Relaxed surfaces of CsCdInS3 (C2/c)

Miller indices refer to the conventional cell with roughly a = 11.2 Å, b = 11.3 Å, c = 22.1 Å, beta = 97.3°. A slab's termination, or an adsorbate's site, needn't be the most stable one. Unless it was free, the lattice is the bulk crystal's, which may come from another functional.

A (001) slab (8 Cd, 8 Cs, 8 In and 24 S atoms), relaxed in r2SCAN+rVV10:
48
Lattice="7.9935 0 0 0 7.9935 0 0 0 36.0212" pbc="T T F"
S 4.001 6.994 8.155
S 7.992 6.993 8.156
Cs 4.003 2.998 8.817
Cs 7.99 2.998 8.817
In 2 6.993 9.592
In 5.997 6.993 9.605
S 2 1.094 10.941
S 2 4.9 10.942
S 5.997 1.092 10.952
S 5.997 4.903 10.954
Cd 0.013 0.983 12.503
Cd 3.986 0.983 12.503
Cd 0.013 5.012 12.504
Cd 3.986 5.012 12.504
S 4.102 2.997 14.051
S 7.892 2.997 14.05
S 4.105 6.995 14.067
S 7.889 6.995 14.066
In 2 2.997 15.335
In 2 6.995 15.35
Cs 5.998 1.004 16.314
Cs 5.998 4.991 16.312
S 1.998 1.002 16.823
S 1.998 4.993 16.821
S 5.995 3.001 19.2
S 5.995 6.991 19.198
Cs 1.995 3.003 19.709
Cs 1.995 6.989 19.707
In 5.993 0.999 20.671
In 5.993 4.997 20.686
S 0.105 0.999 21.955
S 3.888 0.999 21.954
S 0.101 4.997 21.971
S 3.892 4.997 21.971
Cd 4.007 2.981 23.517
Cd 7.98 2.981 23.517
Cd 4.007 7.01 23.518
Cd 7.981 7.01 23.519
S 1.997 3.091 25.067
S 5.993 3.093 25.079
S 1.997 6.901 25.069
S 5.993 6.899 25.081
In 1.997 1 26.416
In 5.994 1 26.429
Cs 0.003 4.995 27.204
Cs 3.991 4.995 27.204
S 0.001 1 27.865
S 3.992 1 27.866
